Relaxed point defects in W2SSe3BiClBr2 (P1)

Each is one defect in a periodic cell, named by the atoms that it adds and removes. Nearby atoms may have rearranged, and its site needn't be the most stable one. Unless it was free, the lattice is the bulk crystal's, which may come from another functional.

As in place of one Se atom (AsBi16Br32Cl16S16Se47W32, charge -1), relaxed in r2SCAN+rVV10:
160
Lattice="6.1178 -8.927 13.0163 -17.1548 0.1052 1.5206 -8.4666 -8.3213 -12.5051" pbc="T T T"
Br -11.014 -8.356 -10.699
Br -15.148 -8.331 -10.458
Br -19.592 -8.305 -9.936
Br -23.727 -8.282 -9.699
Se -6.619 -11.085 -7.609
Se -7.254 -7.826 -7.638
Se -10.316 -6.736 -7.333
S -9.671 -9.965 -7.171
Se -12.735 -8.862 -7.093
Se -15.841 -7.768 -6.871
S -13.366 -5.636 -6.927
Se -15.198 -11.028 -6.847
Se -18.898 -6.67 -6.565
S -18.252 -9.911 -6.408
Se -21.311 -8.815 -6.332
S -21.931 -5.581 -6.164
W -5.878 -9.239 -6.041
W -6.485 -6.023 -6.024
W -8.318 -11.378 -5.766
W -8.922 -8.164 -5.762
W -9.572 -4.894 -5.766
W -11.363 -10.306 -5.511
W -12.017 -7.034 -5.497
W -13.801 -12.45 -5.271
W -14.456 -9.18 -5.28
W -15.063 -5.967 -5.26
W -16.896 -11.326 -5.005
W -17.503 -8.112 -4.995
W -18.162 -4.832 -4.994
W -19.943 -10.26 -4.749
W -20.597 -6.99 -4.732
W -22.38 -12.403 -4.51
S -6.951 -7.785 -4.453
Se -4.515 -5.625 -4.497
Se -6.307 -11.012 -4.291
Se -7.575 -4.536 -4.275
S -10.663 -3.435 -4.188
Se -8.757 -13.16 -4.018
Se -9.379 -9.918 -3.985
Se -10.006 -6.669 -4.015
S -11.845 -12.059 -3.931
Se -12.468 -8.828 -3.767
S -15.531 -7.728 -3.69
Se -13.091 -5.561 -3.74
Se -14.885 -10.955 -3.531
Se -16.152 -4.479 -3.507
S -19.246 -3.385 -3.408
Se -17.334 -13.11 -3.259
S -20.424 -12.014 -3.171
Se -17.96 -9.87 -3.223
Se -18.592 -6.624 -3.245
Se -21.047 -8.784 -3.004
Cl -3.266 -6.773 -1.542
Cl -4.44 -15.401 -1.287
Cl -7.595 -6.806 -1.201
Cl -8.77 -15.429 -0.943
Br -5.603 -9.427 -0.925
Br -5.277 -4.074 -0.905
Cl -11.842 -6.724 -0.781
Br -6.452 -12.699 -0.649
Cl -13.016 -15.347 -0.527
Br -9.56 -4.067 -0.531
Br -10.052 -9.406 -0.396
Cl -16.169 -6.754 -0.441
Br -10.739 -12.689 -0.274
Cl -17.344 -15.379 -0.185
Br -14.177 -9.376 -0.165
Br -13.852 -4.022 -0.143
Br -15.027 -12.649 0.104
Br -18.139 -4.014 0.228
Bi -5.043 -6.842 0.329
Br -18.635 -9.354 0.361
Br -19.319 -12.641 0.481
Bi -3.108 -2.632 0.545
Bi -6.219 -15.468 0.586
Bi -9.318 -6.789 0.718
Bi -4.282 -11.257 0.805
Bi -7.414 -2.625 0.93
Bi -10.496 -15.408 0.978
Bi -13.623 -6.794 1.094
Bi -8.595 -11.252 1.192
Bi -11.686 -2.577 1.311
Bi -14.793 -15.411 1.353
Bi -17.895 -6.737 1.474
Bi -12.872 -11.207 1.581
Bi -19.068 -15.361 1.732
Bi -15.994 -2.575 1.689
Br -2.878 -5.386 1.79
Bi -17.165 -11.201 1.946
Br -4.053 -14.011 2.044
Br -3.723 -8.658 2.06
Cl -0.568 -2.665 2.084
Br -7.169 -5.349 2.177
Cl -1.744 -11.29 2.338
Br -7.854 -8.633 2.301
Br -8.343 -13.975 2.434
Cl -4.884 -2.684 2.426
Br -11.454 -5.334 2.549
Cl -6.06 -11.309 2.683
Br -12.629 -13.962 2.803
Br -12.306 -8.606 2.827
Cl -9.142 -2.612 2.846
Br -15.746 -5.298 2.937
Cl -10.32 -11.234 3.104
Br -16.44 -8.579 3.06
Br -16.927 -13.926 3.194
Cl -13.464 -2.634 3.188
Cl -14.66 -11.262 3.437
Se 0.034 -8.13 5.123
Se 0.691 -11.391 5.154
Se -0.578 -4.891 5.157
Se -1.742 -13.513 5.415
Se -3.027 -7.039 5.427
Se -3.644 -3.8 5.385
Se -4.811 -12.424 5.64
S -2.372 -10.267 5.589
Se -5.439 -9.168 5.666
S -6.074 -5.942 5.832
Se -7.903 -11.333 5.914
Se -8.546 -8.082 5.886
Se -9.156 -4.842 5.919
Se -12.222 -3.754 6.146
Se -10.344 -13.458 6.183
Se -11.607 -6.997 6.193
As -13.394 -12.374 6.37
S -10.964 -10.225 6.359
Se -14.015 -9.133 6.432
S -14.651 -5.896 6.593
W 1.412 -9.533 6.722
W 0.8 -6.324 6.734
W -1.021 -11.678 6.998
W -1.631 -8.462 6.999
W -2.286 -5.196 6.995
W -4.066 -10.607 7.249
W -4.726 -7.338 7.263
W -6.501 -12.751 7.49
W -7.159 -9.485 7.48
W -7.773 -6.273 7.495
W -9.595 -11.627 7.761
W -10.207 -8.417 7.766
W -10.864 -5.15 7.756
W -12.652 -10.572 8.021
W -13.306 -7.29 8.029
W -15.069 -12.699 8.256
S 0.337 -8.082 8.311
Se 2.771 -5.922 8.261
Se 0.988 -11.305 8.473
Se -2.717 -6.972 8.748
Se -2.083 -10.219 8.776
Se -5.172 -9.133 8.994
Se -5.804 -5.867 9.02
S -8.235 -8.034 9.07
Se -7.584 -11.259 9.232
Se -10.656 -10.173 9.544
Se -11.296 -6.925 9.51
Se -13.76 -9.08 9.761
Br 1.688 -9.73 11.838
Br -2.762 -9.71 12.367
Br -6.885 -9.677 12.598
Br -11.34 -9.659 13.125

As in place of one Se atom (AsBi16Br32Cl16S16Se47W32, charge +1, atomic moments summing to 1.7 μB), relaxed in r2SCAN+rVV10:
160
Lattice="6.1178 -8.927 13.0163 -17.1548 0.1052 1.5206 -8.4666 -8.3213 -12.5051" pbc="T T T"
Br -11.016 -8.358 -10.7
Br -15.15 -8.334 -10.453
Br -19.595 -8.308 -9.932
Br -23.726 -8.283 -9.693
Se -6.623 -11.086 -7.61
Se -7.263 -7.833 -7.633
Se -10.323 -6.741 -7.331
S -9.675 -9.968 -7.168
Se -12.736 -8.868 -7.096
Se -15.84 -7.773 -6.871
S -13.364 -5.639 -6.925
Se -15.196 -11.029 -6.845
Se -18.897 -6.67 -6.552
S -18.249 -9.917 -6.41
Se -21.313 -8.821 -6.331
S -21.952 -5.603 -6.164
W -5.881 -9.243 -6.04
W -6.498 -6.023 -6.02
W -8.318 -11.377 -5.764
W -8.931 -8.167 -5.759
W -9.575 -4.897 -5.765
W -11.366 -10.308 -5.509
W -12.022 -7.041 -5.495
W -13.799 -12.452 -5.268
W -14.453 -9.18 -5.28
W -15.063 -5.963 -5.26
W -16.896 -11.327 -5.002
W -17.508 -8.121 -4.996
W -18.152 -4.814 -4.984
W -19.936 -10.257 -4.749
W -20.61 -6.992 -4.731
W -22.383 -12.399 -4.508
S -6.959 -7.789 -4.455
Se -4.525 -5.636 -4.493
Se -6.308 -11.012 -4.285
Se -7.586 -4.536 -4.269
S -10.665 -3.437 -4.186
Se -8.759 -13.16 -4.019
Se -9.382 -9.921 -3.982
Se -10.013 -6.673 -4.012
S -11.846 -12.06 -3.928
Se -12.469 -8.832 -3.762
S -15.533 -7.732 -3.696
Se -13.088 -5.566 -3.736
Se -14.882 -10.955 -3.529
Se -16.146 -4.486 -3.499
S -19.252 -3.383 -3.413
Se -17.332 -13.106 -3.251
Se -18.591 -6.621 -3.25
S -20.422 -12.012 -3.175
Se -17.957 -9.872 -3.218
Se -21.047 -8.787 -3.005
Cl -3.257 -6.773 -1.543
Cl -4.435 -15.397 -1.288
Cl -7.585 -6.803 -1.203
Cl -8.762 -15.423 -0.944
Br -5.591 -9.425 -0.925
Br -5.275 -4.073 -0.897
Cl -11.838 -6.722 -0.78
Br -6.45 -12.696 -0.636
Cl -13.013 -15.344 -0.523
Br -9.559 -4.066 -0.523
Br -10.045 -9.405 -0.395
Cl -16.163 -6.753 -0.442
Br -10.738 -12.688 -0.26
Cl -17.338 -15.376 -0.184
Br -14.168 -9.376 -0.159
Br -13.853 -4.022 -0.13
Br -15.028 -12.646 0.126
Br -18.134 -4.015 0.237
Bi -5.037 -6.843 0.331
Br -18.622 -9.355 0.364
Br -19.313 -12.639 0.497
Bi -3.105 -2.63 0.547
Bi -6.215 -15.468 0.588
Bi -9.31 -6.791 0.719
Bi -4.28 -11.255 0.806
Bi -7.413 -2.625 0.931
Bi -10.488 -15.415 0.978
Bi -13.618 -6.795 1.096
Bi -8.59 -11.249 1.19
Bi -11.682 -2.581 1.312
Bi -14.791 -15.417 1.354
Bi -17.889 -6.74 1.479
Bi -12.862 -11.205 1.577
Bi -19.064 -15.363 1.736
Bi -15.992 -2.574 1.694
Br -2.871 -5.388 1.779
Br -4.046 -14.013 2.036
Bi -17.165 -11.198 1.952
Br -3.724 -8.66 2.062
Cl -0.569 -2.669 2.087
Br -7.161 -5.352 2.167
Cl -1.743 -11.293 2.348
Br -7.857 -8.636 2.309
Br -8.338 -13.976 2.427
Cl -4.882 -2.689 2.425
Br -11.448 -5.34 2.543
Cl -6.057 -11.313 2.685
Br -12.624 -13.963 2.804
Br -12.31 -8.611 2.835
Cl -9.143 -2.618 2.847
Br -15.741 -5.3 2.931
Cl -10.32 -11.24 3.108
Br -16.435 -8.583 3.07
Br -16.919 -13.926 3.19
Cl -13.46 -2.64 3.191
Cl -14.647 -11.265 3.45
Se 0.023 -8.12 5.115
Se 0.676 -11.387 5.162
Se -0.582 -4.889 5.16
Se -1.755 -13.518 5.413
Se -3.033 -7.037 5.43
Se -3.647 -3.801 5.384
Se -4.816 -12.425 5.641
S -2.384 -10.267 5.594
Se -5.441 -9.166 5.662
S -6.074 -5.941 5.836
Se -7.905 -11.333 5.925
Se -8.537 -8.073 5.89
Se -9.153 -4.837 5.917
Se -10.334 -13.454 6.182
Se -11.602 -6.989 6.192
Se -12.22 -3.754 6.15
S -10.94 -10.208 6.345
As -13.411 -12.368 6.38
Se -14.01 -9.13 6.448
S -14.653 -5.888 6.593
W 1.388 -9.519 6.72
W 0.803 -6.325 6.733
W -1.033 -11.684 6.996
W -1.634 -8.463 6.998
W -2.292 -5.194 6.997
W -4.078 -10.606 7.252
W -4.728 -7.343 7.266
W -6.497 -12.76 7.493
W -7.153 -9.48 7.481
W -7.774 -6.261 7.498
W -9.618 -11.619 7.766
W -10.203 -8.412 7.77
W -10.857 -5.151 7.758
W -12.603 -10.592 8.008
W -13.305 -7.277 8.025
W -15.069 -12.727 8.24
S 0.329 -8.076 8.311
Se 2.77 -5.92 8.263
Se 0.986 -11.307 8.458
Se -2.72 -6.971 8.748
Se -2.09 -10.219 8.774
Se -5.173 -9.131 9.003
Se -5.801 -5.865 9.024
S -8.229 -8.027 9.068
Se -7.586 -11.261 9.225
Se -11.297 -6.918 9.512
Se -10.644 -10.16 9.559
Se -13.756 -9.09 9.737
Br 1.697 -9.727 11.835
Br -2.753 -9.709 12.363
Br -6.877 -9.677 12.6
Br -11.332 -9.658 13.125

As in place of one Se atom (AsBi16Br32Cl16S16Se47W32, atomic moments summing to 0.8 μB), relaxed in r2SCAN+rVV10:
160
Lattice="6.1178 -8.927 13.0163 -17.1548 0.1052 1.5206 -8.4666 -8.3213 -12.5051" pbc="T T T"
Br -11.013 -8.356 -10.696
Br -15.147 -8.331 -10.453
Br -19.591 -8.303 -9.932
Br -23.726 -8.281 -9.694
Se -6.622 -11.087 -7.607
Se -7.261 -7.833 -7.632
Se -10.32 -6.74 -7.33
S -9.675 -9.967 -7.168
Se -12.736 -8.866 -7.093
Se -15.841 -7.771 -6.87
S -13.362 -5.638 -6.927
Se -15.198 -11.03 -6.846
Se -18.9 -6.681 -6.561
S -18.252 -9.919 -6.406
Se -21.313 -8.823 -6.329
S -21.946 -5.607 -6.162
W -5.881 -9.243 -6.038
W -6.496 -6.023 -6.019
W -8.32 -11.378 -5.762
W -8.927 -8.168 -5.758
W -9.575 -4.898 -5.763
W -11.365 -10.308 -5.507
W -12.019 -7.04 -5.494
W -13.8 -12.451 -5.267
W -14.456 -9.182 -5.278
W -15.057 -5.963 -5.261
W -16.893 -11.327 -5.001
W -17.506 -8.123 -4.993
W -18.172 -4.824 -4.992
W -19.943 -10.262 -4.745
W -20.596 -6.997 -4.729
W -22.379 -12.4 -4.507
S -6.956 -7.789 -4.451
Se -4.521 -5.638 -4.488
Se -6.309 -11.014 -4.286
Se -7.582 -4.537 -4.268
S -10.664 -3.437 -4.184
Se -8.759 -13.16 -4.016
Se -9.382 -9.921 -3.98
Se -10.01 -6.672 -4.01
S -11.846 -12.061 -3.928
Se -12.47 -8.831 -3.762
S -15.533 -7.728 -3.694
Se -13.089 -5.564 -3.737
Se -14.883 -10.956 -3.526
Se -16.152 -4.483 -3.509
S -19.251 -3.382 -3.417
Se -17.333 -13.11 -3.253
S -20.424 -12.015 -3.167
Se -17.959 -9.874 -3.219
Se -18.592 -6.626 -3.247
Se -21.048 -8.789 -3
Cl -3.261 -6.776 -1.542
Cl -4.438 -15.402 -1.291
Cl -7.591 -6.806 -1.204
Cl -8.766 -15.428 -0.948
Br -5.6 -9.428 -0.925
Br -5.275 -4.074 -0.906
Cl -11.839 -6.723 -0.783
Br -6.45 -12.698 -0.649
Cl -13.014 -15.347 -0.529
Br -9.559 -4.066 -0.531
Br -10.05 -9.407 -0.396
Cl -16.168 -6.754 -0.443
Br -10.736 -12.689 -0.275
Cl -17.343 -15.379 -0.188
Br -14.176 -9.376 -0.165
Br -13.851 -4.021 -0.144
Br -15.027 -12.648 0.107
Br -18.137 -4.015 0.229
Bi -5.04 -6.843 0.332
Br -18.629 -9.356 0.361
Br -19.315 -12.64 0.483
Bi -6.215 -15.469 0.588
Bi -3.108 -2.632 0.55
Bi -9.313 -6.789 0.718
Bi -4.282 -11.256 0.808
Bi -7.414 -2.626 0.934
Bi -10.489 -15.412 0.977
Bi -13.619 -6.792 1.094
Bi -8.592 -11.251 1.193
Bi -11.685 -2.578 1.314
Bi -14.791 -15.414 1.351
Bi -17.891 -6.738 1.478
Bi -12.867 -11.206 1.576
Bi -19.066 -15.363 1.733
Bi -15.993 -2.576 1.693
Br -2.875 -5.388 1.795
Bi -17.166 -11.201 1.949
Br -4.05 -14.012 2.048
Br -3.721 -8.659 2.066
Cl -0.566 -2.666 2.091
Br -7.166 -5.351 2.181
Cl -1.74 -11.291 2.347
Br -7.854 -8.634 2.307
Br -8.34 -13.975 2.437
Cl -4.883 -2.685 2.433
Br -11.452 -5.337 2.554
Cl -6.058 -11.309 2.689
Br -12.627 -13.96 2.811
Br -12.307 -8.608 2.833
Br -15.744 -5.3 2.942
Cl -9.143 -2.613 2.852
Cl -10.32 -11.236 3.109
Br -16.434 -8.582 3.067
Br -16.922 -13.926 3.198
Cl -13.462 -2.634 3.195
Cl -14.648 -11.263 3.448
Se 0.025 -8.122 5.122
Se 0.684 -11.393 5.164
Se -0.581 -4.889 5.159
Se -1.75 -13.519 5.416
Se -3.031 -7.039 5.429
Se -3.645 -3.801 5.387
Se -4.813 -12.427 5.643
S -2.38 -10.269 5.592
Se -5.439 -9.168 5.668
S -6.073 -5.942 5.834
Se -7.897 -11.333 5.917
Se -8.54 -8.078 5.89
Se -9.155 -4.841 5.921
Se -12.221 -3.756 6.149
Se -10.334 -13.457 6.183
Se -11.603 -6.992 6.193
As -13.396 -12.374 6.394
S -10.939 -10.216 6.356
Se -14.013 -9.128 6.443
S -14.651 -5.892 6.595
W 1.4 -9.524 6.719
W 0.801 -6.321 6.735
W -1.027 -11.681 6.999
W -1.636 -8.466 7
W -2.288 -5.197 6.997
W -4.071 -10.61 7.253
W -4.727 -7.339 7.267
W -6.501 -12.754 7.494
W -7.156 -9.484 7.483
W -7.771 -6.271 7.498
W -9.594 -11.631 7.764
W -10.208 -8.409 7.77
W -10.862 -5.15 7.76
W -12.614 -10.571 8.01
W -13.304 -7.286 8.029
W -15.078 -12.737 8.249
S 0.331 -8.079 8.307
Se 2.771 -5.921 8.263
Se 0.987 -11.312 8.459
Se -2.087 -10.221 8.779
Se -2.72 -6.972 8.75
Se -5.172 -9.133 8.999
Se -5.802 -5.866 9.025
S -8.233 -8.032 9.071
Se -7.581 -11.261 9.235
Se -11.296 -6.921 9.516
Se -10.643 -10.169 9.553
Se -13.758 -9.084 9.746
Br 1.691 -9.731 11.835
Br -2.758 -9.71 12.364
Br -6.883 -9.677 12.597
Br -11.337 -9.66 13.123
